Relaxed structures from a DFT study of interstitial Cr in InAl7N8 (Cm)

They can include metastable forms and reference structures, such as a clean host or a free molecule. Learned potentials proposed many of the starting structures, and made any amorphous part.

A periodic cell (Al28CrIn4N32, charge +4, atomic moments summing to 1.8 μB), relaxed in r2SCAN:
65
Lattice="-5.0701 6.3149 5.4776 5.0701 6.3149 -5.4776 -5.1002 6.3149 -5.4806" pbc="T T T"
Al -0.171 11.197 -8.071
N -0.65 9.471 -7.509
Al -2.606 9.472 -7.297
Al -2.543 12.675 -7.281
Al -2.614 15.786 -7.328
N -0.625 12.718 -7.234
N -2.982 6.324 -5.473
N 1.948 6.327 -5.457
N -3.14 9.472 -5.464
In 0.016 9.471 -5.472
N 2.113 9.472 -5.456
In -5.077 12.623 -5.496
N -2.982 12.62 -5.473
Al 0.008 6.316 -5.421
Al -5.095 9.471 -5.424
N -3.063 15.789 -5.304
Al -2.538 7.901 -4.555
Al -2.539 11.043 -4.555
N -0.664 7.774 -4.5
Al 2.549 7.911 -4.505
N -5.751 7.991 -4.467
N -5.751 10.952 -4.467
N -0.664 11.17 -4.499
Al -2.391 14.066 -4.536
N -5.679 14.375 -4.427
N -5.678 17.195 -4.426
Cr -4.193 15.786 -3.864
N -3.252 4.633 -2.785
N -3.218 7.879 -2.753
Al -0.03 7.867 -2.757
N -3.218 11.065 -2.753
Al -0.031 11.077 -2.756
N -3.254 14.313 -2.785
Al 0.027 4.747 -2.683
N 1.95 4.767 -2.686
Al -5.119 7.929 -2.734
N 1.88 7.892 -2.692
Al -5.119 11.015 -2.734
Al -5.245 14.06 -2.595
N -0.733 6.306 -1.967
Al -2.597 9.472 -1.998
N -0.734 12.637 -1.967
N -5.796 9.472 -1.931
N -0.677 9.472 -1.945
N -0.544 3.157 -1.801
Al -2.604 6.342 -1.824
N -5.696 12.539 -1.756
Al -7.614 12.582 -1.803
Al -2.605 12.601 -1.823
Al -2.421 3.158 -1.74
Al -0.858 9.471 -0.146
N -3.122 6.301 0.02
In -5.002 9.472 -0.016
N -2.798 9.471 -0.019
In -10.148 12.634 -0.019
Al -5.062 6.312 0.056
Al -7.46 11.192 0.942
Al -2.521 4.718 0.972
N -5.629 7.794 1.034
Al -2.579 7.827 1.004
N -5.628 11.149 1.034
Al -2.579 11.115 1.004
N -3.191 4.736 2.786
Al -5.043 7.882 2.796
N -3.121 7.862 2.792

A periodic cell (Al28CrIn4N32, charge +2, atomic moments summing to 1.7 μB), relaxed in r2SCAN:
65
Lattice="-5.0701 6.3149 5.4776 5.0701 6.3149 -5.4776 -5.1002 6.3149 -5.4806" pbc="T T T"
Al -0.028 11.036 -8.195
N -0.759 9.439 -7.4
Al -2.755 9.637 -7.39
N -0.599 12.624 -7.287
Al -2.513 12.663 -7.312
Al -2.629 15.754 -7.318
Cr -1.755 7.913 -6.382
In -5.079 6.321 -5.477
N 1.939 6.333 -5.475
N -2.933 6.37 -5.514
N -3.129 9.447 -5.461
N 2.184 9.464 -5.506
N -2.972 12.639 -5.488
Al -5.109 15.8 -5.46
N -3.162 15.805 -5.471
Al 0.022 6.288 -5.428
Al -5.122 9.472 -5.444
In 0.129 9.589 -5.432
N -0.702 7.826 -4.525
Al 2.571 7.891 -4.533
N -5.717 8.006 -4.456
N -5.712 10.957 -4.477
Al -2.543 11.073 -4.525
N -0.683 11.194 -4.464
Al -2.523 14.218 -4.546
N -5.734 14.329 -4.497
N -5.736 17.261 -4.46
Al -2.642 7.926 -4.313
N 1.868 4.844 -2.765
Al -5.035 14.233 -2.807
N -3.18 4.724 -2.719
Al -0.044 4.798 -2.749
Al -5.136 7.918 -2.688
Al -0.023 7.894 -2.744
N 1.892 7.877 -2.743
Al -5.084 11.035 -2.729
N -3.178 11.044 -2.707
Al -0.057 11.053 -2.731
N -3.153 14.234 -2.736
N -3.231 7.925 -2.601
N -0.743 6.344 -1.988
N -5.818 9.495 -1.96
Al -7.684 12.432 -1.962
N -0.683 12.633 -1.955
Al -2.458 3.159 -1.861
N -0.521 3.178 -1.829
Al -2.619 6.309 -1.788
Al -2.503 9.498 -1.777
N -0.594 9.473 -1.824
Al -2.577 12.644 -1.842
N -5.701 12.655 -1.828
Al -5.098 6.336 0.043
In 0.024 6.331 -0.045
In -5.066 9.483 -0.013
N -2.959 9.489 0.043
N -3.141 6.305 0.054
Al -2.482 4.722 0.919
Al -2.502 7.899 0.945
Al -7.602 11.057 0.94
Al -2.514 11.08 0.93
N -5.712 7.801 1.018
N -5.74 11.174 0.995
N -3.217 4.652 2.685
Al -5.073 7.879 2.757
N -3.113 7.86 2.804

A periodic cell (Al28CrIn4N32, charge +2, atomic moments summing to 3.4 μB), relaxed in r2SCAN:
65
Lattice="-5.0701 6.3149 5.4776 5.0701 6.3149 -5.4776 -5.1002 6.3149 -5.4806" pbc="T T T"
Al -0.029 11.033 -8.192
N -0.759 9.424 -7.398
Al -2.783 9.594 -7.402
N -0.602 12.617 -7.289
Al -2.515 12.654 -7.308
Al -2.627 15.769 -7.316
Cr -1.596 7.864 -6.354
In -5.077 6.321 -5.487
N 1.959 6.332 -5.466
N -2.917 6.386 -5.516
N -3.15 9.457 -5.467
N 2.189 9.465 -5.501
N -2.981 12.643 -5.488
Al -5.109 15.806 -5.462
N -3.165 15.815 -5.471
Al 0.072 6.267 -5.381
Al -5.127 9.475 -5.447
In 0.139 9.593 -5.407
Al -0.035 12.651 -5.44
Al -2.532 14.224 -4.561
N -0.682 7.825 -4.455
Al 2.581 7.895 -4.522
N -5.71 8.004 -4.454
N -5.723 10.954 -4.476
Al -2.553 11.074 -4.536
N -0.691 11.196 -4.464
N -5.744 14.332 -4.506
N -5.729 17.264 -4.459
Al -2.663 7.933 -4.317
N 1.872 4.833 -2.762
Al -5.013 14.232 -2.834
N -3.182 4.725 -2.723
Al -0.043 4.789 -2.734
Al -5.139 7.915 -2.683
Al -0.011 7.894 -2.701
N 1.903 7.879 -2.732
Al -5.087 11.026 -2.735
N -3.179 11.044 -2.715
Al -0.061 11.057 -2.729
N -3.145 14.236 -2.741
N -3.234 7.926 -2.598
N -0.74 6.335 -1.974
N -5.819 9.493 -1.959
Al -7.734 12.49 -1.982
N -0.689 12.636 -1.959
Al -2.462 3.164 -1.86
N -0.536 3.173 -1.829
Al -2.617 6.307 -1.791
Al -2.503 9.502 -1.784
N -0.594 9.481 -1.817
N -5.69 12.645 -1.849
Al -2.578 12.64 -1.845
N -3.149 6.305 0.045
In 0.019 6.323 -0.035
In -5.064 9.48 -0.014
N -2.959 9.498 0.029
Al -2.486 4.732 0.921
Al -2.52 7.906 0.929
Al -7.597 11.062 0.938
Al -2.503 11.071 0.937
N -5.737 7.801 0.994
N -5.732 11.165 1.006
N -3.221 4.668 2.688
Al -5.104 7.883 2.731
N -3.185 7.879 2.737

A periodic cell (Al28CrIn4N32), relaxed in r2SCAN:
65
Lattice="-5.0701 6.3149 5.4776 5.0701 6.3149 -5.4776 -5.1002 6.3149 -5.4806" pbc="T T T"
Al -0.098 11.202 -8.086
N -0.67 9.471 -7.456
Al -2.591 9.472 -7.282
Al -2.557 12.675 -7.268
Al -2.626 15.785 -7.345
N -0.655 12.725 -7.234
N -3.24 15.784 -5.596
In -5.073 6.298 -5.463
In 0.027 9.473 -5.479
N 2.131 9.471 -5.482
In -5.074 12.644 -5.464
N -2.976 6.289 -5.439
Al -0.031 6.278 -5.407
N 1.933 6.278 -5.419
Al -5.113 9.471 -5.436
N -3.15 9.47 -5.44
N -2.977 12.653 -5.439
N -0.665 7.77 -4.486
Al -2.545 7.877 -4.519
Al 2.548 7.89 -4.539
N -5.744 7.999 -4.463
N -5.746 10.943 -4.463
Al -2.546 11.065 -4.52
N -0.666 11.172 -4.485
Al -2.544 14.249 -4.476
N -5.701 14.351 -4.427
N -5.701 17.223 -4.427
Cr -4.154 15.786 -3.623
Al -0.02 7.868 -2.752
Al -0.02 11.074 -2.752
Al -0.009 4.747 -2.694
N 1.922 4.757 -2.678
Al -5.106 7.932 -2.72
N -3.198 7.924 -2.711
N 1.885 7.876 -2.744
Al -5.107 11.011 -2.72
N -3.2 11.019 -2.712
N -3.25 4.843 -2.613
Al -5.168 14.056 -2.61
N -3.25 14.098 -2.614
N -5.802 9.471 -1.954
Al -2.495 3.157 -1.864
N -0.704 6.327 -1.945
N -0.641 9.471 -1.909
N -0.703 12.616 -1.944
N -0.569 3.157 -1.795
Al -2.595 6.356 -1.796
Al -2.538 9.472 -1.844
N -5.724 12.533 -1.756
Al -7.627 12.582 -1.791
Al -2.595 12.586 -1.796
Al -0.097 9.472 -0.139
In -5.074 9.471 0.007
N -2.935 9.471 0.017
Al -5.101 6.348 0.07
N -3.138 6.351 0.059
Al -2.524 4.738 0.939
N -5.734 7.798 1.049
Al -2.509 7.907 0.992
Al -7.614 11.007 1
Al -2.509 11.036 0.991
N -5.734 11.143 1.049
N -3.185 4.751 2.734
Al -5.08 7.882 2.784
N -3.148 7.871 2.8

A periodic cell (Al28CrIn4N32, atomic moments summing to 1.7 μB), relaxed in r2SCAN:
65
Lattice="-5.0701 6.3149 5.4776 5.0701 6.3149 -5.4776 -5.1002 6.3149 -5.4806" pbc="T T T"
Al -0.08 11.036 -8.16
N -0.761 9.467 -7.431
Al -2.735 15.72 -7.412
Al -2.637 9.482 -7.305
Al -2.53 12.63 -7.304
N -0.62 12.63 -7.293
N 1.951 6.306 -5.454
N -3.174 9.463 -5.457
In -0.006 9.457 -5.484
N 2.103 9.454 -5.452
N -2.972 12.644 -5.475
Al -5.123 15.799 -5.454
N -3.149 15.829 -5.467
Al 0.031 6.276 -5.398
Al -5.12 9.459 -5.425
In -5.075 12.627 -5.444
Al -0.043 12.641 -5.448
N -0.665 7.764 -4.477
Al -2.536 7.875 -4.544
Al 2.548 7.879 -4.529
N -5.747 7.97 -4.491
N -5.745 10.931 -4.458
Al -2.553 11.052 -4.547
N -0.688 11.162 -4.505
Al -2.523 14.237 -4.548
N -5.717 14.333 -4.464
N -5.714 17.27 -4.456
N 1.842 7.818 -2.75
Al -0.051 11.073 -2.77
N 1.894 4.755 -2.714
Al -0.052 7.845 -2.732
Al -5.122 7.89 -2.743
N -3.188 7.902 -2.721
Al -5.081 11 -2.699
N -3.168 11.023 -2.734
Al -5.099 14.237 -2.72
N -3.176 14.234 -2.72
N -3.262 4.715 -2.59
Al -0.034 4.762 -2.65
N -5.922 9.393 -2.061
N -0.725 12.636 -1.993
N -0.735 6.328 -1.896
Al -2.474 9.469 -1.853
Al -7.69 12.712 -1.945
N -5.731 12.68 -1.876
Al -2.507 3.145 -1.79
N -0.593 3.15 -1.782
Al -2.615 6.326 -1.785
N -0.555 9.472 -1.84
Al -2.609 12.624 -1.844
Cr -6.535 11.037 -0.787
N -3.155 6.332 0.044
In -4.888 9.475 -0.002
N -2.819 9.459 -0.001
N -8.031 12.597 -0.032
Al -2.524 4.732 0.935
Al -2.486 7.891 0.949
N -5.72 7.818 0.98
Al -2.492 11.053 0.96
Al -7.74 11.064 1.148
N -5.872 11.19 1.199
N -3.237 4.763 2.686
Al -5.125 7.906 2.732
N -3.218 7.934 2.719
In -5.057 6.308 5.431

A periodic cell (Al28CrIn4N32, charge +6), relaxed in r2SCAN:
65
Lattice="-5.0701 6.3149 5.4776 5.0701 6.3149 -5.4776 -5.1002 6.3149 -5.4806" pbc="T T T"
Al 0.112 11.13 -8.13
N -0.818 9.466 -7.618
Al -2.572 15.788 -7.452
N -0.61 12.621 -7.343
Al -2.515 12.654 -7.332
Al -2.825 9.477 -7.16
Al -4.771 15.788 -5.727
Al -0.107 6.429 -5.519
N 1.843 6.395 -5.511
In 0.001 9.47 -5.46
N 2.089 9.472 -5.505
Al -0.114 12.506 -5.527
In -5.053 12.596 -5.516
N -2.942 12.644 -5.469
N -2.932 15.788 -5.488
Al -5.158 9.471 -5.391
N -3.22 9.473 -5.377
N -0.718 7.815 -4.495
Al -2.581 7.904 -4.484
Al 2.525 7.892 -4.545
N -5.77 7.962 -4.476
N -5.77 10.982 -4.475
Al -2.579 11.038 -4.482
N -0.718 11.126 -4.494
Al -2.434 14.165 -4.526
N -5.619 14.466 -4.495
N -5.648 17.102 -4.496
Cr -6.496 15.77 -3.903
Al -5.07 7.899 -2.758
Al -0.006 7.871 -2.773
Al -5.069 11.043 -2.758
Al -0.003 11.073 -2.773
N -3.111 4.721 -2.75
N 1.903 4.72 -2.689
N -3.175 7.926 -2.664
N 1.893 7.864 -2.747
N -3.173 11.017 -2.662
N -3.101 14.221 -2.748
Al -0.069 4.748 -2.624
Al -4.947 14.121 -2.646
N -5.777 9.471 -2.071
N -0.711 6.342 -1.949
N -0.541 9.473 -1.853
Al -7.581 12.609 -1.855
N -5.674 12.634 -1.86
N -0.706 12.603 -1.949
Al -2.476 3.159 -1.82
N -0.571 3.159 -1.778
Al -2.586 6.346 -1.817
Al -2.455 9.47 -1.805
Al -2.58 12.596 -1.817
In -5.281 9.48 -0.128
N -3.234 6.23 -0.037
N -8.018 12.616 0.006
In -10.127 12.658 -0.033
N -2.897 9.466 0.217
Al -2.546 4.74 0.931
Al -3.354 7.746 0.942
Al -3.311 11.195 0.949
N -5.489 7.748 1.006
Al -7.508 11.096 0.953
N -5.507 11.197 1.009
N -3.175 4.768 2.73
N -3.155 7.92 2.779
Al -5.141 7.886 2.859

A periodic cell (Al28CrIn4N32, charge +6, atomic moments summing to 1.7 μB), relaxed in r2SCAN:
65
Lattice="-5.0701 6.3149 5.4776 5.0701 6.3149 -5.4776 -5.1002 6.3149 -5.4806" pbc="T T T"
Al 0.027 11.069 -8.213
N -0.798 9.417 -7.58
N -0.627 12.601 -7.379
Al -2.576 15.792 -7.403
Al -2.525 12.65 -7.343
Al -2.777 9.536 -7.151
Al -4.878 15.861 -5.662
Al -0.166 12.493 -5.569
Al -0.038 6.33 -5.457
N 1.904 6.363 -5.507
In -0.008 9.452 -5.495
N 2.116 9.462 -5.505
In -5.031 12.559 -5.55
N -2.913 12.632 -5.471
N -3.025 15.792 -5.496
Al -5.151 9.469 -5.414
N -3.216 9.474 -5.383
Al -2.446 14.2 -4.555
N -0.679 7.784 -4.505
Al -2.569 7.902 -4.508
Al 2.532 7.893 -4.547
N -5.753 7.967 -4.479
N -5.759 10.972 -4.476
Al -2.566 11.026 -4.485
N -0.698 11.104 -4.501
N -5.547 14.364 -4.459
N -5.843 17.093 -4.471
N -3.174 4.706 -2.762
Al -0.011 7.871 -2.761
N 1.904 7.879 -2.752
Al 0.012 11.068 -2.78
N 1.908 4.742 -2.725
Al -0.024 4.765 -2.717
Al -5.081 7.888 -2.744
N -3.165 7.902 -2.693
Al -5.07 11.027 -2.749
N -3.156 11.013 -2.671
N -3.052 14.217 -2.746
Al -4.887 14.102 -2.581
N -0.711 6.331 -1.959
N -5.766 9.459 -2.029
N -0.659 12.613 -1.968
N -0.538 9.473 -1.858
Al -7.542 12.618 -1.861
Al -2.467 3.184 -1.849
N -0.546 3.176 -1.799
Al -2.606 6.297 -1.847
Al -2.45 9.444 -1.829
N -5.634 12.604 -1.819
Al -2.543 12.599 -1.837
N -3.275 6.179 -0.075
In -5.176 9.58 -0.093
N -8.049 12.638 -0.02
N -2.903 9.399 0.146
Al -3.478 7.708 0.845
Al -2.546 4.746 0.919
Al -7.573 11.08 0.943
Al -2.695 11.201 0.923
N -5.494 7.764 0.965
N -5.698 11.194 1.02
Cr -1.551 9.105 1.617
N -3.15 4.778 2.726
N -3.062 7.973 2.673
Al -5.147 7.907 2.823
In -5.061 6.306 5.463

A periodic cell (Al28CrIn4N32, charge +1, atomic moments summing to 0.8 μB), relaxed in r2SCAN:
65
Lattice="-5.0701 6.3149 5.4776 5.0701 6.3149 -5.4776 -5.1002 6.3149 -5.4806" pbc="T T T"
Al -0.116 11.2 -8.092
N -0.679 9.471 -7.454
Al -2.603 9.471 -7.292
Al -2.553 12.66 -7.279
Al -2.62 15.786 -7.305
N -0.635 12.716 -7.233
In -5.09 6.319 -5.473
N -2.991 6.323 -5.46
In 0.007 9.471 -5.467
In -5.09 12.622 -5.474
N -2.99 12.62 -5.46
N -3.175 15.786 -5.482
Al -0.021 6.286 -5.404
N 1.933 6.3 -5.432
Al -5.107 9.471 -5.426
N -3.15 9.471 -5.445
N 2.109 9.471 -5.437
N -0.667 7.769 -4.482
Al -2.545 7.891 -4.521
Al 2.543 7.892 -4.508
N -5.751 8.004 -4.453
N -5.751 10.939 -4.453
Al -2.546 11.052 -4.521
N -0.667 11.173 -4.482
Al -2.526 14.168 -4.53
N -5.71 14.334 -4.435
N -5.711 17.238 -4.435
Cr -4.255 15.786 -3.628
Al -0.007 4.746 -2.697
N -3.195 4.754 -2.671
N 1.923 4.755 -2.693
Al -5.104 7.937 -2.715
N -3.196 7.909 -2.714
Al -0.019 7.863 -2.75
N 1.886 7.88 -2.709
Al -5.104 11.005 -2.715
N -3.196 11.033 -2.713
Al -0.02 11.08 -2.75
N -3.195 14.188 -2.671
Al -5.186 14.057 -2.614
N -0.709 6.319 -1.951
N -0.709 12.623 -1.951
N -5.803 9.471 -1.94
Al -2.537 9.471 -1.853
N -0.628 9.471 -1.908
Al -2.479 3.156 -1.761
N -0.57 3.157 -1.791
Al -2.593 6.332 -1.811
N -5.705 12.541 -1.755
Al -7.623 12.597 -1.802
Al -2.593 12.61 -1.81
Al -0.151 9.471 -0.135
N -3.137 6.327 0.046
In -5.054 9.471 0.003
N -2.919 9.471 0.009
Al -5.091 6.342 0.073
Al -7.597 11.089 0.948
Al -2.527 4.736 0.97
N -5.727 7.799 1.043
Al -2.518 7.896 0.976
Al -2.519 11.047 0.976
N -5.728 11.143 1.043
N -3.185 4.748 2.768
Al -5.077 7.881 2.781
N -3.147 7.873 2.784

A periodic cell (Al28CrIn4N32, charge +1, atomic moments summing to 2.4 μB), relaxed in r2SCAN:
65
Lattice="-5.0701 6.3149 5.4776 5.0701 6.3149 -5.4776 -5.1002 6.3149 -5.4806" pbc="T T T"
Al -0.126 11.096 -8.09
N -0.751 9.471 -7.367
Al -2.529 12.661 -7.269
Al -2.632 9.471 -7.246
N -0.611 12.671 -7.24
N -2.962 6.314 -5.452
N 2.116 9.471 -5.459
N -2.962 12.628 -5.452
Al 0.008 6.339 -5.419
N 1.928 6.347 -5.45
Al -5.126 9.471 -5.414
N -3.181 9.471 -5.413
In 0.012 9.471 -5.427
In -5.069 12.674 -5.447
N -2.656 15.786 -5.423
In -5.069 18.897 -5.447
N -0.67 7.776 -4.456
Al -2.545 7.892 -4.525
Al 2.553 7.905 -4.506
N -5.749 7.981 -4.467
N -5.75 10.961 -4.466
Al -2.545 11.051 -4.525
N -0.671 11.166 -4.456
Al -2.358 14.128 -4.536
N -5.837 14.297 -4.376
N -5.837 17.274 -4.376
Cr -4.198 15.786 -4.127
N -3.211 4.699 -2.748
Al -5.101 7.896 -2.735
N -3.209 7.869 -2.732
Al -0.029 7.878 -2.715
N 1.895 7.893 -2.692
Al -5.101 11.046 -2.734
N -3.209 11.074 -2.732
Al -0.029 11.065 -2.715
N -3.21 14.244 -2.748
Al 0.01 4.761 -2.647
N 1.905 4.763 -2.639
Al -5.196 14.161 -2.613
N -5.719 9.471 -1.993
N -0.721 6.324 -1.921
Al -2.63 9.471 -1.949
N -0.723 9.472 -1.926
N -0.72 12.618 -1.921
Al -2.493 3.156 -1.802
N -0.581 3.156 -1.792
Al -2.606 6.304 -1.823
Al -7.624 9.471 -1.81
Al -7.599 12.597 -1.791
N -5.681 12.586 -1.762
Al -2.606 12.638 -1.823
Al -0.84 9.471 -0.081
N -3.142 6.281 0.028
In -5.11 9.471 -0.005
N -2.852 9.471 -0.001
Al -5.062 6.287 0.059
Al -7.428 11.129 0.941
Al -2.518 4.722 0.971
Al -2.63 7.822 1.029
Al -2.63 11.121 1.028
N -5.576 7.745 1.064
N -5.576 11.197 1.065
N -3.175 4.735 2.785
Al -5.06 7.867 2.83
N -3.165 7.864 2.839

A periodic cell (Al28CrIn4N32, charge +3, atomic moments summing to 2.6 μB), relaxed in r2SCAN:
65
Lattice="-5.0701 6.3149 5.4776 5.0701 6.3149 -5.4776 -5.1002 6.3149 -5.4806" pbc="T T T"
Al -0.156 11.22 -8.073
N -0.642 9.472 -7.517
Al -2.597 9.471 -7.3
Al -2.546 12.682 -7.278
Al -2.639 15.787 -7.266
N -0.629 12.729 -7.23
N -2.97 6.306 -5.465
N 1.948 6.333 -5.461
N -3.136 9.472 -5.465
In 0.022 9.472 -5.477
N 2.119 9.472 -5.46
In -5.067 12.636 -5.493
N -2.97 12.637 -5.465
Al 0.01 6.312 -5.417
Al -5.096 9.471 -5.43
N -3.012 15.786 -5.341
Al -2.537 7.889 -4.555
Al -2.537 11.054 -4.555
Al -2.395 14.138 -4.554
N -0.661 7.777 -4.502
Al 2.554 7.912 -4.505
N -5.744 7.989 -4.472
N -5.744 10.954 -4.472
N -0.661 11.166 -4.502
N -5.719 14.357 -4.425
N -5.719 17.216 -4.425
Cr -4.296 15.787 -3.817
N -3.243 4.66 -2.771
N -3.216 7.877 -2.754
Al -0.025 7.868 -2.758
N -3.216 11.066 -2.754
Al -0.025 11.075 -2.758
N -3.242 14.283 -2.771
Al 0.026 4.751 -2.683
N 1.947 4.767 -2.68
Al -5.118 7.936 -2.734
N 1.883 7.894 -2.699
Al -5.118 11.007 -2.734
Al -5.226 14.038 -2.596
N -0.725 6.312 -1.963
Al -2.601 9.472 -1.993
N -0.685 9.472 -1.954
N -0.725 12.631 -1.963
N -5.798 9.472 -1.937
Al -2.435 3.157 -1.759
N -0.547 3.157 -1.803
Al -2.602 6.321 -1.838
N -5.699 12.529 -1.752
Al -7.616 12.576 -1.8
Al -2.602 12.622 -1.837
Al -0.84 9.472 -0.15
N -3.122 6.296 0.016
In -5.024 9.472 -0.014
N -2.803 9.472 -0.023
In -10.137 12.622 -0.015
Al -5.06 6.316 0.061
Al -7.465 11.12 0.924
Al -2.517 4.717 0.973
N -5.617 7.786 1.039
Al -2.582 7.825 1.001
Al -2.582 11.118 1.001
N -5.617 11.157 1.039
N -3.188 4.735 2.779
Al -5.044 7.878 2.795
N -3.123 7.861 2.797

A periodic cell (Al28CrIn4N32, charge +5, atomic moments summing to 0.9 μB), relaxed in r2SCAN:
65
Lattice="-5.0701 6.3149 5.4776 5.0701 6.3149 -5.4776 -5.1002 6.3149 -5.4806" pbc="T T T"
Al 0.026 11.083 -8.201
N -0.805 9.432 -7.574
N -0.633 12.613 -7.368
Al -2.584 15.802 -7.4
Al -2.525 12.672 -7.336
Al -2.78 9.548 -7.144
Al -4.886 15.877 -5.653
Al -0.167 12.494 -5.558
In -5.09 6.326 -5.484
N 1.898 6.378 -5.495
In -0.001 9.46 -5.476
N 2.096 9.477 -5.508
In -5.036 12.57 -5.54
N -2.922 12.646 -5.465
N -3.033 15.805 -5.485
Al -0.048 6.357 -5.442
Al -5.157 9.475 -5.401
N -3.22 9.481 -5.376
N -0.697 7.8 -4.49
Al -2.568 7.899 -4.494
Al 2.531 7.923 -4.538
N -5.767 7.979 -4.469
N -5.766 10.983 -4.466
Al -2.569 11.039 -4.472
N -0.714 11.117 -4.488
Al -2.456 14.209 -4.549
N -5.849 17.105 -4.458
N -5.548 14.377 -4.446
N -3.175 4.718 -2.756
Al -0.013 7.882 -2.757
Al 0.006 11.082 -2.773
Al -0.025 4.777 -2.71
N 1.903 4.758 -2.713
Al -5.082 7.903 -2.74
N -3.181 7.915 -2.679
N 1.89 7.891 -2.742
Al -5.073 11.037 -2.74
N -3.168 11.024 -2.658
N -3.058 14.232 -2.737
Al -4.893 14.117 -2.567
N -0.718 6.34 -1.953
N -5.78 9.471 -2.022
N -0.673 12.627 -1.962
Al -2.467 3.198 -1.829
N -0.546 3.189 -1.795
Al -2.608 6.314 -1.84
Al -2.456 9.454 -1.826
N -0.549 9.487 -1.845
Al -7.547 12.619 -1.845
N -5.64 12.618 -1.811
Al -2.55 12.609 -1.827
N -3.276 6.191 -0.065
In -5.184 9.597 -0.091
N -8.063 12.639 -0.014
N -2.912 9.41 0.16
Al -2.548 4.743 0.923
Al -3.485 7.718 0.854
Al -7.574 11.098 0.949
Al -2.7 11.217 0.935
N -5.499 7.776 0.971
N -5.698 11.207 1.026
Cr -1.559 9.118 1.628
N -3.163 4.788 2.731
N -3.069 7.978 2.682
Al -5.154 7.919 2.833

A periodic cell (Al28CrIn4N32, charge +2, atomic moments summing to 1.7 μB), relaxed in r2SCAN:
65
Lattice="-5.0701 6.3149 5.4776 5.0701 6.3149 -5.4776 -5.1002 6.3149 -5.4806" pbc="T T T"
Al -0.06 11.055 -8.24
Al 2.464 9.518 -7.465
N -0.733 9.518 -7.448
Al -2.641 9.521 -7.287
Al -2.562 12.629 -7.307
N -0.647 12.584 -7.262
Al -2.61 15.831 -7.337
N 1.917 6.337 -5.488
N -2.986 6.363 -5.492
In 0.018 9.52 -5.513
N 2.24 9.519 -5.515
N -2.989 12.672 -5.491
N -3.157 15.831 -5.496
Al -0.016 6.358 -5.445
N -2.988 9.518 -5.389
Al -2.432 7.877 -4.571
Al -2.429 11.158 -4.574
Al -2.558 14.253 -4.575
N -0.575 7.826 -4.466
Al 2.465 7.867 -4.506
N -0.572 11.213 -4.466
N -5.764 14.359 -4.498
N -5.765 17.306 -4.499
N -5.788 8.029 -4.446
N -5.79 11.008 -4.443
Cr -4.336 9.517 -3.875
N -3.228 4.788 -2.772
Al -0.042 4.799 -2.776
N -3.237 7.974 -2.779
N -3.233 11.063 -2.781
N -3.227 14.247 -2.772
Al -5.131 14.296 -2.76
N 1.868 4.781 -2.73
Al -5.208 7.766 -2.659
Al -0.006 7.922 -2.71
N 1.911 7.907 -2.706
Al -0.001 11.114 -2.71
Al -5.207 11.265 -2.656
N -5.733 9.515 -2.078
N -0.738 6.355 -1.987
N -0.737 12.68 -1.988
N -0.692 3.203 -1.948
Al -2.619 6.359 -1.865
Al -2.618 12.676 -1.864
Al -2.488 9.517 -1.818
N -0.584 9.519 -1.836
Al -7.63 12.722 -1.831
N -5.715 12.765 -1.784
Al -0.804 3.205 -0.12
In 0.013 0.047 -0.036
Al -5.087 6.365 0.031
N -3.155 6.386 -0.012
In 0.011 6.357 -0.036
In -5.075 9.519 -0.046
N -2.975 9.517 -0.018
Al -0.023 9.517 0.014
Al -2.539 7.958 0.939
Al -7.628 11.096 0.903
Al -2.54 11.075 0.937
Al -2.601 4.859 0.973
N -5.752 7.832 0.958
N -5.752 11.205 0.957
Al -5.11 7.922 2.703
N -3.156 4.812 2.773
N -3.2 7.943 2.751

A periodic cell (Al28CrIn4N32, charge +2, atomic moments summing to 3.3 μB), relaxed in r2SCAN:
65
Lattice="-5.0701 6.3149 5.4776 5.0701 6.3149 -5.4776 -5.1002 6.3149 -5.4806" pbc="T T T"
Al -0.051 11.087 -8.253
N -0.678 9.518 -7.505
Al 2.418 9.518 -7.496
Al -2.584 9.518 -7.334
Al -2.554 12.634 -7.309
N -0.635 12.622 -7.279
Al -2.655 15.832 -7.283
Al -0.005 6.339 -5.454
N 1.921 6.332 -5.492
N -2.983 6.368 -5.492
N -2.77 9.517 -5.465
In -0.044 9.518 -5.534
N 2.199 9.518 -5.527
N -2.983 12.667 -5.494
N -3.196 15.832 -5.454
Al -2.373 7.867 -4.591
Al -2.37 11.169 -4.596
Al -2.562 14.249 -4.574
N -0.526 7.805 -4.46
Al 2.427 7.869 -4.493
N -0.525 11.231 -4.461
N -5.768 14.339 -4.505
N -5.767 17.327 -4.505
N -5.797 8.083 -4.442
N -5.803 10.957 -4.439
Cr -4.239 9.522 -4.04
N -3.228 4.81 -2.779
Al -0.044 4.803 -2.761
N -3.241 8.004 -2.8
N -3.242 11.029 -2.805
N -3.228 14.225 -2.78
Al -5.121 14.264 -2.775
N 1.874 4.783 -2.735
Al 0.001 7.916 -2.694
N 1.904 7.909 -2.689
Al 0.001 11.119 -2.695
Al -5.242 7.877 -2.62
Al -5.247 11.16 -2.618
N -0.723 3.202 -1.955
N -0.74 6.357 -1.97
N -0.742 12.677 -1.97
Al -2.622 6.369 -1.867
N -5.841 9.518 -1.93
Al -2.624 12.666 -1.869
Al -2.479 9.517 -1.811
N -0.581 9.518 -1.83
Al -7.624 12.717 -1.83
N -5.705 12.731 -1.798
Al -0.941 3.206 -0.148
In 0.013 0.08 -0.019
In 0.012 6.326 -0.019
Al -5.076 6.382 0.021
N -3.152 6.389 -0.015
In -5.074 9.518 0.017
N -2.971 9.517 -0.015
Al -0.037 9.517 0.033
Al -2.535 7.952 0.936
Al -7.632 11.101 0.905
Al -2.535 11.082 0.936
Al -2.645 4.855 0.986
N -5.758 7.819 0.978
N -5.757 11.216 0.978
Al -5.115 7.917 2.716
N -3.197 7.938 2.744
N -3.166 4.812 2.79
